Relaxed surfaces of AlIr2O6 (P42/mnm)

Miller indices refer to the conventional cell with roughly a = 4.4 Å, c = 9.1 Å. A slab's termination, or an adsorbate's site, needn't be the most stable one. Unless it was free, the lattice is the bulk crystal's, which may come from another functional.

A (110) slab with Ir4O20 beyond the crystal's formula (Al4Ir12O44), relaxed in r2SCAN:
60
Lattice="6.2869 0 0 0 9.1385 0 0 0 26.8938" pbc="T T F"
O 2.553 4.569 7.096
O 3.734 4.569 7.096
O 0 3.173 8.482
O 0 5.965 8.482
O 3.143 3.059 9.118
O 3.143 6.079 9.118
O 3.143 0 9.169
Ir 0 3.002 10.203
Al 3.143 4.569 10.228
Ir 0 6.137 10.203
O 1.264 1.608 10.338
Ir 3.143 1.57 10.304
O 5.023 1.608 10.338
O 1.264 7.53 10.338
O 5.023 7.53 10.338
Ir 3.143 7.569 10.304
O 1.241 4.569 10.362
O 5.046 4.569 10.362
O 3.143 3.13 11.537
O 3.143 6.008 11.537
O 3.143 0 11.571
O 0 3.104 12.216
O 0 6.035 12.216
O 0 0 12.266
Al 3.143 0 13.447
Ir 0 1.513 13.447
O 1.934 1.492 13.447
O 4.353 1.492 13.447
Ir 3.143 3.04 13.447
Al 0 4.569 13.447
O 1.901 4.569 13.447
O 4.386 4.569 13.447
Ir 3.143 6.099 13.447
Ir 0 7.625 13.447
O 1.934 7.647 13.447
O 4.353 7.647 13.447
O 0 0 14.628
O 0 3.104 14.677
O 0 6.035 14.677
O 3.143 0 15.322
O 3.143 3.13 15.357
O 3.143 6.008 15.357
O 1.241 4.569 16.532
O 5.046 4.569 16.532
O 1.264 1.608 16.555
Ir 3.143 1.57 16.59
O 5.023 1.608 16.555
O 1.264 7.53 16.555
O 5.023 7.53 16.555
Ir 3.143 7.569 16.59
Ir 0 3.002 16.691
Al 3.143 4.569 16.666
Ir 0 6.137 16.691
O 3.143 0 17.725
O 3.143 3.059 17.776
O 3.143 6.079 17.776
O 0 3.173 18.412
O 0 5.965 18.412
O 2.553 4.569 19.798
O 3.734 4.569 19.798

A (110) slab with Ir8O28 beyond the crystal's formula (Al4Ir16O52), relaxed in r2SCAN:
72
Lattice="6.2869 0 0 0 9.1385 0 0 0 27.6186" pbc="T T F"
O 0 3.199 7.222
O 0 5.939 7.222
O 3.143 2.659 7.664
O 3.143 6.479 7.664
O 3.143 0 8.015
Ir 0 3.054 8.927
Ir 0 6.084 8.927
O 1.223 1.607 9.096
Ir 3.143 1.609 9.056
O 5.064 1.607 9.096
O 1.223 7.532 9.096
Ir 3.143 7.529 9.056
O 5.064 7.532 9.096
O 1.195 4.569 9.21
O 5.092 4.569 9.21
O 3.143 0 10.368
O 3.143 2.878 10.407
O 3.143 6.261 10.407
O 0 3.071 10.997
O 0 6.068 10.997
O 0 0 11.089
Al 3.143 0 12.241
Ir 0 1.525 12.242
Al 0 4.569 12.155
O 1.901 4.569 12.226
O 4.386 4.569 12.226
Ir 0 7.614 12.242
O 1.934 1.469 12.299
O 4.353 1.469 12.299
Ir 3.143 3.022 12.254
Ir 3.143 6.116 12.254
O 1.934 7.67 12.299
O 4.353 7.67 12.299
O 0 3.127 13.44
O 0 6.011 13.44
O 0 0 13.493
O 3.143 0 14.126
O 3.143 3.127 14.179
O 3.143 6.011 14.179
O 1.21 1.469 15.319
O 5.077 1.469 15.319
O 1.21 7.67 15.319
O 5.077 7.67 15.319
Al 0 0 15.378
Ir 3.143 1.525 15.377
Ir 0 3.022 15.365
O 1.242 4.569 15.393
O 5.045 4.569 15.393
Ir 0 6.116 15.365
Ir 3.143 7.614 15.377
Al 3.143 4.569 15.464
O 3.143 0 16.53
O 3.143 3.071 16.622
O 3.143 6.068 16.622
O 0 2.878 17.211
O 0 6.261 17.211
O 0 0 17.251
O 1.949 4.569 18.409
O 4.338 4.569 18.409
O 1.92 1.607 18.522
O 4.367 1.607 18.522
O 1.92 7.532 18.522
O 4.367 7.532 18.522
Ir 0 1.609 18.563
Ir 0 7.529 18.563
Ir 3.143 3.054 18.691
Ir 3.143 6.084 18.691
O 0 0 19.604
O 0 2.659 19.955
O 0 6.479 19.955
O 3.143 3.199 20.397
O 3.143 5.939 20.397

A (110) slab with Ir8O30 beyond the crystal's formula (Al4Ir16O54), relaxed in r2SCAN:
74
Lattice="6.2869 0 0 0 9.1385 0 0 0 30.0372" pbc="T T F"
O 5.856 4.569 7.874
O 0.026 3.352 8.359
O 0.026 5.787 8.359
O 3.129 2.661 8.773
O 3.129 6.477 8.773
O 3.173 0 9.143
Ir 3.174 1.612 10.171
O 5.038 1.677 10.216
Ir 3.174 7.526 10.171
O 5.038 7.461 10.216
O 1.309 1.654 10.275
Ir 0.038 3.068 10.311
Ir 0.038 6.071 10.311
O 1.309 7.484 10.275
O 1.209 4.569 10.423
O 5.144 4.569 10.377
O 3.186 0 11.525
O 3.184 2.89 11.547
O 3.184 6.249 11.547
O 6.286 0 12.329
O 6.286 3.053 12.278
O 6.286 6.086 12.278
Al 3.153 0 13.38
Ir 3.15 3.019 13.408
Al 0.003 4.569 13.444
O 1.905 4.569 13.382
O 4.392 4.569 13.405
Ir 3.15 6.119 13.408
Ir 0.007 1.516 13.498
O 1.942 1.467 13.477
O 4.359 1.466 13.505
Ir 0.007 7.622 13.498
O 1.942 7.672 13.477
O 4.359 7.672 13.505
O 0.014 0 14.743
O 0.012 3.124 14.694
O 0.012 6.014 14.694
O 3.129 0 15.294
O 3.132 3.124 15.343
O 3.132 6.014 15.343
Ir 3.137 1.516 16.539
O 5.072 1.466 16.533
Ir 3.137 7.622 16.539
O 5.072 7.672 16.533
O 1.202 1.467 16.56
Ir 6.28 3.019 16.629
Al 3.141 4.569 16.594
O 5.038 4.569 16.632
Ir 6.28 6.119 16.629
O 1.202 7.672 16.56
Al 6.278 0 16.658
O 1.239 4.569 16.655
O 3.145 0 17.708
O 3.145 3.053 17.759
O 3.145 6.086 17.759
O 6.244 0 18.513
O 6.247 2.89 18.49
O 6.247 6.249 18.49
O 1.934 4.569 19.614
Ir 3.105 3.068 19.727
O 4.286 4.569 19.66
Ir 3.105 6.071 19.727
O 1.835 1.654 19.762
O 4.393 1.677 19.821
O 1.835 7.484 19.762
O 4.393 7.461 19.821
Ir 6.256 1.612 19.866
Ir 6.256 7.526 19.866
O 6.257 0 20.895
O 0.014 2.661 21.264
O 0.014 6.477 21.264
O 3.117 3.352 21.678
O 3.117 5.787 21.678
O 3.574 4.569 22.163

A (110) slab with Ir4O16 beyond the crystal's formula (Al6Ir16O52), relaxed in r2SCAN:
74
Lattice="6.2869 0 0 0 9.1385 0 0 0 27.6186" pbc="T T F"
O 0 3.189 7.257
O 0 5.95 7.257
O 3.143 3.058 7.934
O 3.143 6.08 7.934
O 3.143 0 7.981
Ir 0 2.999 8.968
Al 3.143 4.569 9.021
Ir 0 6.14 8.968
O 1.262 1.605 9.111
Ir 3.143 1.576 9.101
O 5.025 1.605 9.111
O 1.262 7.533 9.111
O 5.025 7.533 9.111
Ir 3.143 7.563 9.101
O 1.238 4.569 9.155
O 5.049 4.569 9.155
O 3.143 3.125 10.349
O 3.143 6.013 10.349
O 3.143 0 10.361
O 0 3.089 10.989
O 0 6.049 10.989
O 0 0 11.072
Al 3.143 0 12.227
Ir 0 1.527 12.23
Al 0 4.569 12.171
Ir 0 7.612 12.23
O 1.935 1.484 12.251
O 4.352 1.484 12.251
Ir 3.143 3.036 12.267
O 1.898 4.569 12.262
O 4.389 4.569 12.262
Ir 3.143 6.103 12.267
O 1.935 7.655 12.251
O 4.352 7.655 12.251
O 0 3.109 13.423
O 0 6.029 13.423
O 0 0 13.502
O 3.143 0 14.117
O 3.143 3.109 14.196
O 3.143 6.029 14.196
Al 0 0 15.392
O 1.208 1.484 15.368
Ir 3.143 1.527 15.388
O 5.079 1.484 15.368
Ir 0 3.036 15.352
O 1.245 4.569 15.357
Al 3.143 4.569 15.448
O 5.041 4.569 15.357
Ir 0 6.103 15.352
Ir 3.143 7.612 15.388
O 1.208 7.655 15.368
O 5.079 7.655 15.368
O 3.143 0 16.546
O 3.143 3.089 16.63
O 3.143 6.049 16.63
O 0 0 17.258
O 0 3.125 17.27
O 0 6.013 17.27
Ir 0 1.576 18.518
O 1.882 1.605 18.507
O 4.405 1.605 18.507
O 1.906 4.569 18.463
O 4.381 4.569 18.463
O 1.882 7.533 18.507
O 4.405 7.533 18.507
Ir 0 7.563 18.518
Al 0 4.569 18.598
Ir 3.143 2.999 18.651
Ir 3.143 6.14 18.651
O 0 0 19.638
O 0 3.058 19.685
O 0 6.08 19.685
O 3.143 3.189 20.362
O 3.143 5.95 20.362

A (110) slab with O4 beyond the crystal's formula (Al6Ir12O40), relaxed in r2SCAN:
58
Lattice="6.2869 0 0 0 9.1385 0 0 0 24.4752" pbc="T T F"
O 0 3.117 7.255
O 0 6.022 7.255
O 3.143 3.043 7.906
O 3.143 6.096 7.906
O 3.143 0 7.954
Ir 0 3.025 8.979
Al 3.143 4.569 8.966
Ir 0 6.114 8.979
O 1.179 1.447 9.056
O 5.108 1.447 9.056
Ir 3.143 1.555 9.076
O 1.241 4.569 9.122
O 5.046 4.569 9.122
Ir 3.143 7.584 9.076
O 1.179 7.691 9.056
O 5.108 7.691 9.056
Al 0 0 9.297
O 3.143 0 10.337
O 3.143 3.095 10.315
O 3.143 6.043 10.315
O 0 0 11.046
O 0 3.1 10.982
O 0 6.038 10.982
Al 3.143 0 12.238
O 1.935 1.483 12.238
O 4.352 1.483 12.238
Ir 0 1.576 12.238
Ir 3.143 3.031 12.238
Al 0 4.569 12.238
O 1.891 4.569 12.238
O 4.396 4.569 12.238
Ir 3.143 6.108 12.238
Ir 0 7.563 12.238
O 1.935 7.656 12.238
O 4.352 7.656 12.238
O 0 0 13.43
O 0 3.1 13.493
O 0 6.038 13.493
O 3.143 0 14.138
O 3.143 3.095 14.16
O 3.143 6.043 14.16
Al 0 0 15.178
O 1.179 1.447 15.419
O 5.108 1.447 15.419
Ir 3.143 1.555 15.4
O 1.241 4.569 15.353
O 5.046 4.569 15.353
Ir 3.143 7.584 15.4
O 1.179 7.691 15.419
O 5.108 7.691 15.419
Ir 0 3.025 15.496
Al 3.143 4.569 15.509
Ir 0 6.114 15.496
O 3.143 0 16.522
O 3.143 3.043 16.57
O 3.143 6.096 16.57
O 0 3.117 17.22
O 0 6.022 17.22

A (110) slab with Ir4O16 beyond the crystal's formula (Al6Ir16O52), relaxed in r2SCAN:
74
Lattice="6.2869 0 0 0 9.1385 0 0 0 27.6186" pbc="T T F"
O 0 2.981 7.245
O 0 6.158 7.245
O 3.143 2.596 7.617
O 3.143 6.543 7.617
O 3.143 0 7.936
Ir 3.143 1.562 9.019
Ir 0 3.07 8.962
Ir 0 6.069 8.962
Ir 3.143 7.577 9.019
O 1.175 1.437 9.075
O 5.112 1.437 9.075
O 1.191 4.569 9.143
O 5.096 4.569 9.143
O 1.175 7.702 9.075
O 5.112 7.702 9.075
Al 0 0 9.326
O 3.143 0 10.341
O 3.143 2.828 10.372
O 3.143 6.311 10.372
O 0 3.065 10.991
O 0 6.074 10.991
O 0 0 11.093
Al 3.143 0 12.244
Ir 3.143 3.016 12.21
Al 0 4.569 12.187
O 1.896 4.569 12.181
O 4.391 4.569 12.181
Ir 3.143 6.123 12.21
O 1.933 1.466 12.293
O 4.354 1.466 12.293
Ir 0 1.558 12.282
Ir 0 7.58 12.282
O 1.933 7.672 12.293
O 4.354 7.672 12.293
O 0 0 13.506
O 0 3.14 13.471
O 0 5.998 13.471
O 3.143 0 14.113
O 3.143 3.14 14.148
O 3.143 5.998 14.148
O 1.21 1.466 15.326
O 5.077 1.466 15.326
Ir 3.143 1.558 15.336
Ir 3.143 7.58 15.336
O 1.21 7.672 15.326
O 5.077 7.672 15.326
Al 0 0 15.375
Ir 0 3.016 15.408
O 1.248 4.569 15.438
Al 3.143 4.569 15.431
O 5.039 4.569 15.438
Ir 0 6.123 15.408
O 3.143 0 16.526
O 3.143 3.065 16.628
O 3.143 6.074 16.628
O 0 2.828 17.247
O 0 6.311 17.247
O 0 0 17.278
Al 3.143 0 18.293
O 1.969 1.437 18.543
O 4.318 1.437 18.543
O 1.953 4.569 18.475
O 4.334 4.569 18.475
O 1.969 7.702 18.543
O 4.318 7.702 18.543
Ir 0 1.562 18.599
Ir 0 7.577 18.599
Ir 3.143 3.07 18.657
Ir 3.143 6.069 18.657
O 0 0 19.683
O 0 2.596 20.002
O 0 6.543 20.002
O 3.143 2.981 20.374
O 3.143 6.158 20.374

A (110) slab with O8 beyond the crystal's formula (Al6Ir12O44), relaxed in r2SCAN:
62
Lattice="6.2869 0 0 0 9.1385 0 0 0 26.8938" pbc="T T F"
O 6.243 1.485 7.804
O 6.262 2.754 8.443
O 0.006 6.118 8.429
O 0.024 0.343 8.469
O 3.143 3.003 9.127
O 3.144 6.102 9.108
O 3.144 0.01 9.181
Al 3.145 4.557 10.171
O 5.057 4.557 10.248
Ir 0.001 6.093 10.151
Ir 3.145 1.546 10.334
Ir 0.003 2.977 10.326
O 1.234 4.556 10.25
Ir 3.144 7.572 10.288
O 1.188 7.664 10.292
O 5.101 7.662 10.292
Al 0.001 0.005 10.395
O 1.236 1.447 10.443
O 5.058 1.444 10.435
O 3.148 3.12 11.531
O 3.145 6.02 11.514
O 3.146 9.105 11.576
O 6.286 3.144 12.25
O 0 6.032 12.173
O 0 9.137 12.232
Al 3.143 0 13.447
O 1.931 1.491 13.449
Al 0 4.569 13.447
O 1.896 4.568 13.445
O 4.39 4.57 13.449
Ir 3.143 6.102 13.437
Ir 0 7.573 13.43
O 1.931 7.647 13.443
O 4.356 7.647 13.445
O 4.356 1.491 13.451
Ir 0 1.565 13.464
Ir 3.144 3.036 13.457
O 0.001 5.994 14.644
O 0 0.001 14.661
O 0 3.107 14.721
O 3.141 0.034 15.318
O 3.142 3.119 15.38
O 3.139 6.018 15.363
O 1.229 7.694 16.459
O 5.051 7.691 16.451
Al 6.285 9.133 16.499
O 1.186 1.476 16.602
O 5.099 1.475 16.602
Ir 3.143 1.566 16.606
O 1.23 4.581 16.645
O 5.053 4.583 16.643
Ir 6.284 6.162 16.568
Ir 3.142 7.592 16.56
Ir 6.286 3.045 16.743
Al 3.142 4.582 16.723
O 3.143 9.129 17.713
O 3.143 3.036 17.785
O 3.144 6.135 17.767
O 6.263 8.795 18.425
O 6.281 3.02 18.465
O 0.025 6.384 18.451
O 0.044 7.653 19.09

A (110) slab with O6 beyond the crystal's formula (Al6Ir12O42), relaxed in r2SCAN:
60
Lattice="6.2869 0 0 0 9.1385 0 0 0 26.8938" pbc="T T F"
O 5.987 5.047 7.702
O 6.222 6.088 8.373
O 0.083 3.028 8.453
O 3.133 3.009 9.108
O 3.146 6.099 9.103
O 3.134 9.126 9.145
Ir 0 3.01 10.184
O 5.055 4.541 10.249
Al 3.137 4.556 10.164
O 1.19 7.695 10.25
O 1.184 1.414 10.296
O 5.102 1.426 10.253
Ir 3.143 1.535 10.283
O 1.242 4.548 10.287
Ir 6.284 6.099 10.268
Ir 3.139 7.579 10.279
O 5.087 7.701 10.269
Al 6.285 9.122 10.501
O 3.151 3.08 11.521
O 3.148 6.027 11.514
O 3.15 9.126 11.551
O 6.271 3.076 12.191
O 0.005 6.004 12.221
O 6.285 9.125 12.253
O 1.933 1.464 13.44
Ir 0 1.555 13.447
Ir 3.143 3.012 13.447
Al 0 4.534 13.447
O 1.896 4.546 13.445
O 4.391 4.546 13.449
Ir 3.143 6.089 13.447
Ir 0 7.552 13.447
O 1.933 7.636 13.445
O 4.354 7.636 13.449
Al 3.143 9.121 13.447
O 4.353 1.464 13.454
O 0.002 9.125 14.641
O 0.016 3.076 14.702
O 6.282 6.004 14.673
O 3.137 9.126 15.342
O 3.136 3.08 15.373
O 3.139 6.027 15.38
Al 0.002 9.122 16.393
O 1.185 1.426 16.64
O 5.102 1.414 16.597
Ir 3.143 1.535 16.61
O 1.232 4.541 16.645
O 5.045 4.548 16.607
Ir 0.003 6.099 16.626
Ir 3.148 7.579 16.615
O 1.2 7.701 16.625
O 5.097 7.695 16.644
Ir 0 3.01 16.71
Al 3.15 4.556 16.729
O 3.153 9.126 17.748
O 3.154 3.009 17.786
O 3.141 6.099 17.791
O 6.204 3.028 18.441
O 0.065 6.088 18.52
O 0.3 5.047 19.192

A (110) slab with Ir2O10 beyond the crystal's formula (Al6Ir14O46), relaxed in r2SCAN:
66
Lattice="6.2869 0 0 0 9.1385 0 0 0 26.8938" pbc="T T F"
O 1.509 1.443 6.494
O 4.778 1.443 6.494
Ir 0 1.444 7.282
O 0 2.935 8.377
O 0 6.153 8.438
O 0 0.079 8.502
O 3.143 3.015 9.115
O 3.143 6.104 9.112
O 3.143 9.135 9.177
Al 3.143 4.558 10.173
Ir 0 6.095 10.159
Ir 3.143 1.547 10.314
Ir 0 2.996 10.325
O 1.232 4.569 10.26
O 5.055 4.569 10.26
O 1.197 7.647 10.337
Ir 3.143 7.567 10.304
O 5.09 7.647 10.337
O 1.222 1.462 10.384
O 5.065 1.462 10.384
Al 0 9.136 10.363
O 3.143 3.113 11.523
O 3.143 6.012 11.518
O 3.143 9.117 11.574
O 0 0.006 12.226
O 0 6.026 12.18
O 0 3.124 12.268
Al 3.143 0 13.447
Al 0 4.569 13.447
O 1.897 4.569 13.447
O 4.39 4.569 13.447
Ir 3.143 6.101 13.44
Ir 0 7.576 13.427
O 1.93 7.649 13.441
O 4.356 7.649 13.441
O 1.93 1.489 13.452
O 4.356 1.489 13.452
Ir 0 1.563 13.467
Ir 3.143 3.037 13.453
O 0 6.014 14.626
O 0 3.112 14.713
O 0 9.133 14.668
O 3.143 0.022 15.32
O 3.143 3.126 15.376
O 3.143 6.025 15.371
Al 0 0.003 16.53
O 1.222 7.676 16.51
O 5.065 7.676 16.51
O 1.197 1.492 16.557
O 5.09 1.492 16.557
Ir 3.143 1.571 16.59
O 1.232 4.57 16.634
O 5.055 4.57 16.634
Ir 0 6.142 16.569
Ir 3.143 7.592 16.58
Ir 0 3.044 16.735
Al 3.143 4.581 16.721
O 3.143 0.004 17.717
O 3.143 3.035 17.782
O 3.143 6.123 17.779
O 0 9.06 18.392
O 0 2.985 18.456
O 0 6.204 18.517
Ir 0 7.695 19.612
O 1.509 7.696 20.4
O 4.778 7.696 20.4
